Relaxed structures from a DFT study of C on N's site in Si3N4 (P63/m)

They can include metastable forms and reference structures, such as a clean host or a free molecule. Learned potentials proposed many of the starting structures, and made any amorphous part.

A periodic cell (CN191Si144, net moment 1 μB), relaxed in r2SCAN:
336
Lattice="7.6054 -13.173 5.8123 -7.6054 -13.173 -5.8123 15.2108 0 -5.8123" pbc="T T T"
N 6.588 -10.996 -9.453
N 10.031 -8.555 -9.453
N 10.39 -17.585 -9.446
Si 7.815 -15.849 -9.445
N 6.23 -15.144 -9.445
N 2.391 -13.38 -9.446
N 9.996 -13.378 -9.445
Si 5.183 -12.018 -9.447
Si 9.817 -11.653 -9.447
Si 11.194 -17.079 -7.992
N 3.803 -15.366 -7.994
N 11.404 -15.363 -7.991
N 8.623 -15.349 -7.992
Si 5.395 -14.69 -7.992
Si 2.421 -14.327 -7.993
Si 10.023 -14.325 -7.991
N 5.215 -12.965 -7.992
N 8.98 -11.201 -7.995
Si 7.395 -10.499 -7.998
N 7.605 -8.782 -8.012
Si 9.197 -8.105 -7.998
N 14.192 -24.223 -6.532
Si 11.596 -22.436 -6.538
N 10.013 -21.736 -6.534
N 6.193 -19.964 -6.539
N 13.755 -19.939 -6.532
Si 8.987 -18.604 -6.539
Si 6.014 -18.239 -6.539
Si 13.614 -18.217 -6.536
N 2.786 -17.579 -6.539
N 7.606 -17.564 -6.54
N 10.389 -17.583 -6.538
Si 0.212 -15.846 -6.538
Si 7.816 -15.847 -6.539
N -1.373 -15.144 -6.538
N 6.232 -15.14 -6.539
N 13.835 -15.137 -6.539
N -5.196 -13.392 -6.534
N 2.395 -13.376 -6.541
N 9.993 -13.376 -6.539
Si -2.414 -12.023 -6.539
Si 5.186 -12.014 -6.54
Si 12.786 -12.017 -6.54
Si 2.213 -11.651 -6.54
Si 9.814 -11.652 -6.54
N -1.014 -10.999 -6.539
N 3.805 -10.975 -6.539
N 6.588 -10.992 -6.542
N 11.405 -10.976 -6.539
N 14.189 -10.997 -6.541
Si 4.015 -9.259 -6.54
Si 11.614 -9.26 -6.54
N 2.432 -8.553 -6.539
N 10.028 -8.557 -6.542
N 6.199 -6.796 -6.542
N 13.797 -6.791 -6.539
Si 8.986 -5.434 -6.54
Si 13.619 -5.067 -6.539
N 10.389 -4.416 -6.539
N 13.835 -1.97 -6.538
Si 15.002 -23.684 -5.1
N 7.602 -21.955 -5.08
N 15.21 -21.955 -5.149
N 12.423 -21.941 -5.091
Si 9.19 -21.278 -5.082
Si 6.224 -20.914 -5.087
Si 13.817 -20.909 -5.1
N 9.012 -19.553 -5.085
N 5.179 -17.785 -5.087
N 12.783 -17.769 -5.08
Si 3.598 -17.074 -5.09
Si 11.194 -17.079 -5.084
N -3.801 -15.37 -5.08
N 3.807 -15.359 -5.091
N 11.405 -15.363 -5.086
N 1.02 -15.342 -5.086
N 8.624 -15.349 -5.086
Si -2.21 -14.694 -5.085
Si 5.398 -14.685 -5.086
Si 12.998 -14.69 -5.086
Si -5.182 -14.333 -5.082
Si 2.423 -14.323 -5.087
Si 10.023 -14.325 -5.086
N -2.39 -12.969 -5.085
N 5.217 -12.961 -5.086
N 12.813 -12.965 -5.086
N 1.378 -11.201 -5.086
N 8.978 -11.203 -5.085
Si -0.208 -10.498 -5.086
Si 7.395 -10.497 -5.086
Si 14.994 -10.499 -5.087
N 0.005 -8.782 -5.086
N 4.822 -8.761 -5.085
N 7.605 -8.782 -5.087
N 12.418 -8.76 -5.086
N 15.2 -8.782 -5.091
Si 1.595 -8.104 -5.086
Si 9.196 -8.106 -5.086
Si 6.224 -7.742 -5.086
Si 13.821 -7.741 -5.086
N 9.015 -6.382 -5.085
N 12.783 -4.616 -5.086
Si 11.197 -3.916 -5.086
N 11.405 -2.2 -5.087
Si 12.996 -1.525 -5.084
Si 9.815 -24.828 -3.634
N 6.589 -24.173 -3.631
N 11.407 -24.151 -3.633
Si 4.033 -22.443 -3.635
Si 11.617 -22.435 -3.635
N 2.471 -21.704 -3.639
N 10.034 -21.728 -3.633
N 6.194 -19.965 -3.633
N 13.801 -19.967 -3.641
N -1.454 -19.94 -3.639
Si 1.392 -18.583 -3.634
Si 8.985 -18.603 -3.632
Si 16.591 -18.603 -3.635
Si -1.595 -18.218 -3.635
Si 6.012 -18.239 -3.633
Si 13.618 -18.239 -3.635
N 0.002 -17.554 -3.634
N 2.788 -17.56 -3.639
N 7.604 -17.563 -3.632
N 10.388 -17.583 -3.632
N 15.21 -17.563 -3.633
N 17.995 -17.586 -3.633
Si 0.212 -15.838 -3.632
Si 7.815 -15.847 -3.633
Si 15.42 -15.846 -3.634
N -1.375 -15.139 -3.631
N 6.233 -15.138 -3.633
N 13.835 -15.14 -3.634
N 2.397 -13.374 -3.633
N 9.996 -13.378 -3.632
N 17.6 -13.38 -3.631
Si -2.42 -12.017 -3.634
Si 5.186 -12.013 -3.632
Si 12.785 -12.018 -3.633
Si 2.212 -11.65 -3.633
Si 9.813 -11.654 -3.632
Si 17.412 -11.656 -3.632
N -3.802 -10.977 -3.633
N -1.017 -10.998 -3.634
N 3.804 -10.974 -3.632
N 6.587 -10.991 -3.63
N 11.404 -10.977 -3.632
N 14.186 -10.996 -3.633
Si -3.592 -9.261 -3.635
Si 4.013 -9.258 -3.632
Si 11.612 -9.261 -3.632
N 2.429 -8.554 -3.632
N 10.027 -8.558 -3.63
N 17.615 -8.564 -3.639
N -1.408 -6.791 -3.632
N 6.2 -6.796 -3.63
N 13.796 -6.792 -3.633
Si 1.381 -5.431 -3.633
Si 8.988 -5.433 -3.632
Si 16.592 -5.432 -3.633
Si 6.016 -5.071 -3.632
Si 13.618 -5.067 -3.633
N 2.786 -4.415 -3.633
N 7.607 -4.394 -3.632
N 10.39 -4.413 -3.632
N 15.21 -4.392 -3.632
Si 7.817 -2.677 -3.633
N 6.232 -1.975 -3.633
N 8.983 -24.374 -2.18
Si 7.398 -23.671 -2.18
C -0.001 -21.955 -2.178
N 7.611 -21.954 -2.179
N 4.841 -21.95 -2.18
N 12.427 -21.936 -2.182
Si 9.201 -21.277 -2.179
Si 1.657 -21.232 -2.179
Si -1.455 -20.88 -2.179
Si 6.23 -20.915 -2.18
Si 13.828 -20.915 -2.186
N 9.014 -19.553 -2.18
N 16.618 -19.554 -2.182
N 1.464 -19.51 -2.18
N -2.425 -17.764 -2.18
N 5.176 -17.789 -2.179
N 12.783 -17.794 -2.18
Si 3.595 -17.075 -2.179
Si 11.198 -17.087 -2.18
Si 18.802 -17.089 -2.179
N 3.807 -15.36 -2.179
N 8.625 -15.35 -2.18
N 11.409 -15.37 -2.181
N 16.229 -15.351 -2.18
N 19.01 -15.374 -2.179
N 1.019 -15.34 -2.179
Si -2.214 -14.69 -2.18
Si 5.398 -14.686 -2.18
Si 13 -14.693 -2.18
Si 2.424 -14.322 -2.18
Si 10.027 -14.33 -2.181
Si 17.631 -14.331 -2.18
N -2.396 -12.965 -2.18
N 5.217 -12.961 -2.18
N 12.815 -12.968 -2.18
N 1.374 -11.201 -2.18
N 8.978 -11.205 -2.177
N 16.577 -11.206 -2.179
Si -0.211 -10.498 -2.18
Si 7.395 -10.499 -2.174
Si 14.994 -10.498 -2.18
N -2.788 -8.76 -2.18
N -0.003 -8.782 -2.181
N 4.819 -8.759 -2.177
N 7.605 -8.782 -2.161
N 12.418 -8.761 -2.18
N 15.201 -8.782 -2.179
Si 1.589 -8.105 -2.181
Si 9.197 -8.105 -2.174
Si 16.792 -8.107 -2.179
Si -1.384 -7.741 -2.18
Si 6.223 -7.742 -2.174
Si 13.821 -7.741 -2.18
N 1.407 -6.381 -2.18
N 9.017 -6.381 -2.177
N 16.619 -6.382 -2.179
N 5.18 -4.624 -2.18
N 12.784 -4.614 -2.18
Si 3.595 -3.918 -2.18
Si 11.199 -3.91 -2.181
N 3.807 -2.204 -2.179
N 8.625 -2.176 -2.18
Si 5.397 -1.524 -2.18
Si 2.224 -24.844 -0.726
N 3.81 -24.156 -0.726
Si 4.035 -22.441 -0.724
N 2.473 -21.702 -0.72
N 6.196 -19.966 -0.726
Si 1.389 -18.584 -0.726
Si 8.986 -18.604 -0.727
Si 6.013 -18.24 -0.726
Si 13.62 -18.244 -0.728
N 0 -17.554 -0.726
N 2.787 -17.563 -0.721
N 7.605 -17.564 -0.727
N 10.39 -17.587 -0.727
N 15.211 -17.567 -0.727
Si 15.421 -15.85 -0.727
Si 0.21 -15.838 -0.727
Si 7.816 -15.848 -0.727
N 6.232 -15.141 -0.727
N 13.837 -15.146 -0.729
N 2.393 -13.376 -0.726
N 10.001 -13.382 -0.727
N 17.599 -13.382 -0.727
Si 5.182 -12.014 -0.725
Si 12.789 -12.02 -0.726
Si 20.377 -12.033 -0.724
Si 2.209 -11.652 -0.726
Si 9.816 -11.658 -0.725
Si 17.413 -11.658 -0.727
N 3.8 -10.975 -0.727
N 6.587 -10.993 -0.719
N 11.406 -10.98 -0.727
N 14.189 -10.998 -0.726
N 19.004 -10.982 -0.726
Si 4.009 -9.259 -0.725
Si 11.616 -9.264 -0.725
N 2.423 -8.556 -0.727
N 10.028 -8.558 -0.719
N 6.199 -6.795 -0.719
Si 1.38 -5.431 -0.727
Si 8.99 -5.429 -0.725
Si 6.017 -5.067 -0.725
N -0.001 -4.39 -0.727
N 2.784 -4.414 -0.727
N 7.608 -4.39 -0.727
Si 0.21 -2.673 -0.726
N 1.382 -24.375 0.721
N 4.838 -21.946 0.732
Si 1.601 -21.271 0.712
Si 6.23 -20.915 0.728
N 9.014 -19.553 0.726
N 1.405 -19.547 0.721
N 5.179 -17.788 0.727
N 12.785 -17.797 0.727
Si 3.596 -17.08 0.731
Si 11.201 -17.092 0.726
N 3.803 -15.366 0.732
N 8.626 -15.352 0.725
N 11.413 -15.377 0.722
N 16.229 -15.352 0.726
N 1.018 -15.344 0.727
Si 5.394 -14.692 0.725
Si 13.002 -14.697 0.725
Si 2.422 -14.326 0.727
Si 10.033 -14.338 0.722
Si 17.63 -14.331 0.727
N 5.196 -12.972 0.72
N 12.821 -12.972 0.726
N 20.405 -12.976 0.732
N 1.368 -11.204 0.726
N 8.985 -11.206 0.731
N 16.582 -11.205 0.727
Si 7.396 -10.51 0.74
Si 14.998 -10.498 0.727
N 4.815 -8.765 0.731
N 12.438 -8.773 0.72
Si 1.579 -8.106 0.722
Si 9.206 -8.098 0.74
Si 6.212 -7.737 0.74
N 1.405 -6.381 0.725
N 9.015 -6.374 0.731
N 5.181 -4.6 0.72
Si 3.592 -3.912 0.725
N 1.018 -2.178 0.727
N 7.605 -8.782 0.79
Si 6.015 -18.239 2.18
N 7.606 -17.563 2.18
Si 7.816 -15.846 2.179
N 6.231 -15.141 2.179
N 10.017 -13.394 2.173
Si 5.166 -12.031 2.177
Si 12.796 -12.024 2.18
Si 9.829 -11.673 2.178
N 3.793 -10.98 2.178
N 6.586 -11.048 2.174
N 11.415 -10.984 2.178
Si 3.989 -9.262 2.178
N 5.178 -17.789 3.632
N 8.624 -15.348 3.633
Si 5.39 -14.698 3.632
Si 10.033 -14.335 3.633
N 5.188 -12.977 3.632
N 12.824 -12.973 3.633
N 8.99 -11.272 3.632
Si 7.402 -10.579 3.633
N 4.756 -8.736 3.632

A periodic cell (CN191Si144, charge -1), relaxed in r2SCAN:
336
Lattice="7.6054 -13.173 5.8123 -7.6054 -13.173 -5.8123 15.2108 0 -5.8123" pbc="T T T"
N 10.383 -17.577 -9.451
Si 7.812 -15.842 -9.444
N 6.224 -15.141 -9.446
N 2.391 -13.372 -9.445
N 10 -13.379 -9.446
Si 5.185 -12.011 -9.446
Si 9.818 -11.655 -9.447
N 6.591 -10.998 -9.445
N 10.037 -8.558 -9.445
Si 11.198 -17.089 -7.985
N 3.796 -15.364 -7.995
N 11.408 -15.366 -7.998
N 8.611 -15.335 -7.994
Si 5.388 -14.689 -7.993
Si 2.416 -14.324 -7.993
Si 10.026 -14.329 -7.989
N 5.207 -12.963 -7.993
N 8.985 -11.2 -7.996
Si 7.4 -10.501 -7.991
N 7.617 -8.793 -7.975
Si 9.204 -8.109 -7.989
N 13.853 -19.98 -6.561
N 10.326 -17.529 -6.56
N 14.197 -24.172 -6.54
Si 11.626 -22.42 -6.537
N 10.037 -21.719 -6.539
N 6.188 -19.964 -6.539
Si 8.975 -18.586 -6.543
Si 5.999 -18.239 -6.538
Si 13.608 -18.238 -6.536
N 2.776 -17.578 -6.541
N 7.581 -17.559 -6.54
Si 0.208 -15.85 -6.539
Si 7.808 -15.844 -6.54
N -1.376 -15.144 -6.54
N 6.218 -15.142 -6.541
N 13.844 -15.122 -6.546
N -5.208 -13.381 -6.539
N 2.388 -13.375 -6.539
N 9.979 -13.369 -6.545
Si -2.418 -12.019 -6.539
Si 5.184 -12.016 -6.539
Si 12.791 -12.031 -6.533
Si 2.212 -11.649 -6.539
Si 9.818 -11.649 -6.541
N -1.016 -10.996 -6.539
N 3.803 -10.974 -6.537
N 6.59 -11.003 -6.538
N 11.413 -10.98 -6.539
N 14.192 -10.999 -6.538
Si 4.016 -9.256 -6.54
Si 11.623 -9.266 -6.537
N 2.43 -8.551 -6.539
N 10.04 -8.562 -6.535
N 6.209 -6.799 -6.529
N 13.801 -6.791 -6.538
Si 8.986 -5.433 -6.539
Si 13.618 -5.065 -6.538
N 10.389 -4.408 -6.539
N 13.834 -1.966 -6.539
Si 15.005 -23.665 -5.086
N 15.217 -21.956 -5.086
N 7.61 -21.948 -5.086
N 12.434 -21.923 -5.086
Si 9.202 -21.26 -5.086
Si 6.226 -20.912 -5.086
Si 13.841 -20.89 -5.086
N 9.005 -19.539 -5.086
N 5.159 -17.794 -5.086
C 12.77 -17.766 -5.086
Si 3.581 -17.081 -5.085
Si 11.181 -17.076 -5.086
N -3.803 -15.37 -5.09
N 3.795 -15.365 -5.087
N 1.015 -15.349 -5.088
N 8.595 -15.326 -5.086
N 11.364 -15.336 -5.085
Si -2.211 -14.694 -5.085
Si 5.388 -14.692 -5.086
Si 12.978 -14.733 -5.085
Si -5.183 -14.33 -5.084
Si 2.414 -14.326 -5.086
Si 10.003 -14.31 -5.086
N -2.391 -12.967 -5.087
N 5.207 -12.966 -5.086
N 12.816 -12.98 -5.085
N 1.376 -11.198 -5.085
N 8.984 -11.196 -5.086
Si -0.21 -10.496 -5.085
Si 7.398 -10.5 -5.085
Si 15 -10.5 -5.085
N 0.001 -8.779 -5.086
N 4.823 -8.763 -5.084
N 7.609 -8.785 -5.078
N 12.431 -8.764 -5.085
N 15.212 -8.782 -5.085
Si 1.592 -8.101 -5.087
Si 9.201 -8.109 -5.085
Si 6.229 -7.744 -5.083
Si 13.831 -7.741 -5.085
N 9.021 -6.384 -5.084
N 12.779 -4.615 -5.086
Si 11.194 -3.908 -5.087
N 11.405 -2.191 -5.086
Si 12.996 -1.515 -5.086
Si 9.82 -24.818 -3.633
N 6.591 -24.168 -3.633
N 11.411 -24.141 -3.634
Si 4.018 -22.436 -3.634
Si 11.626 -22.42 -3.634
N 2.434 -21.735 -3.637
N 10.036 -21.719 -3.633
N -1.395 -19.974 -3.643
N 6.188 -19.964 -3.633
N 13.853 -19.979 -3.611
Si 1.377 -18.607 -3.632
Si 8.976 -18.586 -3.629
Si 16.593 -18.604 -3.627
Si -1.598 -18.249 -3.64
Si 6 -18.239 -3.634
Si 13.609 -18.236 -3.636
N -0.004 -17.569 -3.65
N 2.776 -17.579 -3.632
N 7.583 -17.559 -3.634
N 15.232 -17.566 -3.589
N 18.006 -17.59 -3.631
N 10.327 -17.529 -3.611
Si 0.207 -15.853 -3.632
Si 15.414 -15.858 -3.63
Si 7.808 -15.845 -3.632
N -1.375 -15.142 -3.636
N 6.218 -15.143 -3.631
N 13.845 -15.122 -3.625
N 2.39 -13.376 -3.634
N 9.978 -13.368 -3.626
N 17.603 -13.379 -3.633
Si -2.421 -12.019 -3.632
Si 5.183 -12.018 -3.632
Si 12.791 -12.029 -3.638
Si 2.21 -11.653 -3.632
Si 17.422 -11.654 -3.633
Si 9.817 -11.648 -3.63
N -3.801 -10.977 -3.636
N -1.018 -10.996 -3.633
N 3.802 -10.976 -3.632
N 6.589 -11.001 -3.631
N 11.412 -10.979 -3.632
N 14.193 -10.999 -3.633
Si -3.592 -9.262 -3.633
Si 4.013 -9.26 -3.633
Si 11.623 -9.265 -3.632
N 2.428 -8.553 -3.633
N 10.038 -8.558 -3.631
N 17.641 -8.551 -3.632
N -1.41 -6.791 -3.632
N 6.199 -6.795 -3.629
N 13.799 -6.791 -3.633
Si 1.381 -5.428 -3.633
Si 8.986 -5.433 -3.634
Si 16.591 -5.424 -3.632
Si 6.013 -5.07 -3.63
Si 13.615 -5.065 -3.632
N 2.782 -4.409 -3.631
N 7.605 -4.393 -3.628
N 10.385 -4.406 -3.635
N 15.205 -4.387 -3.634
Si 7.815 -2.676 -3.633
N 6.23 -1.971 -3.632
N 8.983 -24.37 -2.18
Si 7.397 -23.667 -2.18
N 0.013 -21.969 -2.196
N 7.607 -21.951 -2.18
N 4.825 -21.938 -2.18
N 12.434 -21.934 -2.176
Si 1.598 -21.283 -2.182
Si 9.198 -21.269 -2.181
Si -1.364 -20.92 -2.184
Si 6.224 -20.912 -2.18
Si 13.846 -20.917 -2.176
N 1.425 -19.561 -2.185
N 16.637 -19.56 -2.173
N 9.004 -19.548 -2.178
N -2.437 -17.807 -2.211
N 5.17 -17.79 -2.179
Si 3.586 -17.084 -2.177
Si 11.199 -17.088 -2.186
Si 18.802 -17.084 -2.18
N 3.796 -15.366 -2.179
N 11.409 -15.365 -2.173
N 19.012 -15.366 -2.177
N 1.015 -15.346 -2.184
N 8.611 -15.335 -2.178
N 16.229 -15.345 -2.175
Si -2.211 -14.694 -2.178
Si 5.387 -14.693 -2.179
Si 13.001 -14.693 -2.181
Si 2.412 -14.329 -2.18
Si 10.026 -14.329 -2.182
Si 17.627 -14.327 -2.178
N -2.396 -12.966 -2.183
N 5.208 -12.966 -2.179
N 12.815 -12.965 -2.176
N 1.375 -11.201 -2.179
N 8.984 -11.194 -2.175
N 16.588 -11.2 -2.18
Si -0.212 -10.499 -2.178
Si 7.397 -10.499 -2.178
Si 15.001 -10.498 -2.181
N -2.781 -8.764 -2.179
N 0 -8.781 -2.179
N 4.822 -8.764 -2.179
N 7.607 -8.784 -2.179
N 12.43 -8.764 -2.18
N 15.212 -8.78 -2.18
Si 1.591 -8.104 -2.179
Si 9.2 -8.108 -2.18
Si 16.803 -8.098 -2.178
Si -1.382 -7.741 -2.179
Si 6.226 -7.744 -2.18
Si 13.83 -7.74 -2.179
N 1.406 -6.379 -2.18
N 9.018 -6.383 -2.181
N 16.608 -6.376 -2.181
N 5.175 -4.62 -2.179
N 12.771 -4.618 -2.182
Si 3.592 -3.913 -2.18
Si 11.19 -3.908 -2.181
N 3.803 -2.196 -2.18
N 8.621 -2.173 -2.18
Si 5.395 -1.521 -2.18
N 12.776 -17.804 -2.149
N 0.019 -17.567 -0.77
Si 2.214 -24.83 -0.726
N 3.806 -24.152 -0.728
Si 4.014 -22.435 -0.726
N 2.432 -21.733 -0.727
N 6.193 -19.963 -0.727
Si 1.38 -18.604 -0.731
Si 8.988 -18.597 -0.727
Si 6.012 -18.237 -0.728
Si 13.616 -18.246 -0.72
N 2.792 -17.589 -0.725
N 7.602 -17.56 -0.726
N 10.385 -17.577 -0.721
N 15.211 -17.567 -0.709
Si 0.202 -15.859 -0.728
Si 15.42 -15.851 -0.727
Si 7.812 -15.843 -0.728
N 6.224 -15.143 -0.725
N 13.838 -15.141 -0.724
N 2.39 -13.379 -0.726
N 9.999 -13.378 -0.726
N 17.606 -13.373 -0.726
Si 5.183 -12.019 -0.726
Si 12.792 -12.018 -0.727
Si 20.395 -12.012 -0.727
Si 2.21 -11.656 -0.726
Si 9.819 -11.655 -0.726
Si 17.426 -11.647 -0.727
N 3.801 -10.978 -0.727
N 6.588 -11.001 -0.726
N 11.41 -10.977 -0.724
N 14.195 -10.994 -0.726
N 19.016 -10.968 -0.726
Si 4.012 -9.262 -0.726
Si 11.622 -9.262 -0.727
N 2.429 -8.553 -0.726
N 10.038 -8.556 -0.728
N 6.2 -6.796 -0.729
Si 1.38 -5.429 -0.726
Si 8.985 -5.433 -0.727
Si 6.012 -5.071 -0.729
N -0.002 -4.388 -0.726
N 2.781 -4.409 -0.729
N 7.603 -4.393 -0.732
Si 0.208 -2.671 -0.726
N 1.377 -24.379 0.725
N 4.824 -21.937 0.726
Si 1.593 -21.275 0.727
Si 6.223 -20.912 0.726
N 1.423 -19.552 0.727
N 9.011 -19.55 0.727
N 5.181 -17.786 0.727
N 12.781 -17.795 0.737
Si 3.592 -17.087 0.727
Si 11.199 -17.087 0.726
N 1.016 -15.356 0.727
N 3.799 -15.368 0.728
N 11.409 -15.369 0.73
N 8.62 -15.344 0.727
N 16.229 -15.346 0.728
Si 5.388 -14.693 0.727
Si 13.001 -14.693 0.725
Si 2.411 -14.334 0.727
Si 10.028 -14.33 0.725
Si 17.629 -14.323 0.726
N 5.209 -12.967 0.727
N 12.821 -12.967 0.727
N 20.42 -12.963 0.726
N 1.376 -11.201 0.727
N 8.984 -11.206 0.728
N 16.589 -11.197 0.726
Si 7.399 -10.503 0.726
Si 15.004 -10.492 0.726
N 4.823 -8.765 0.724
N 7.61 -8.788 0.719
N 12.432 -8.766 0.726
Si 1.592 -8.103 0.728
Si 9.201 -8.108 0.725
Si 6.229 -7.747 0.723
N 1.405 -6.378 0.726
N 9.019 -6.383 0.724
N 5.173 -4.625 0.716
Si 3.592 -3.915 0.727
N 1.014 -2.171 0.726
Si 6.013 -18.238 2.18
N 7.605 -17.561 2.181
Si 7.814 -15.844 2.179
N 6.228 -15.14 2.181
N 10.003 -13.381 2.179
Si 5.183 -12.017 2.179
Si 12.795 -12.018 2.179
Si 9.821 -11.657 2.18
N 3.803 -10.976 2.178
N 6.59 -11.004 2.178
N 11.413 -10.98 2.18
Si 4.015 -9.258 2.181
N 5.179 -17.786 3.634
N 8.622 -15.346 3.633
Si 5.391 -14.69 3.633
Si 10.028 -14.329 3.633
N 5.21 -12.964 3.633
N 12.823 -12.968 3.632
N 8.985 -11.212 3.632
Si 7.401 -10.505 3.63
N 4.829 -8.763 3.629
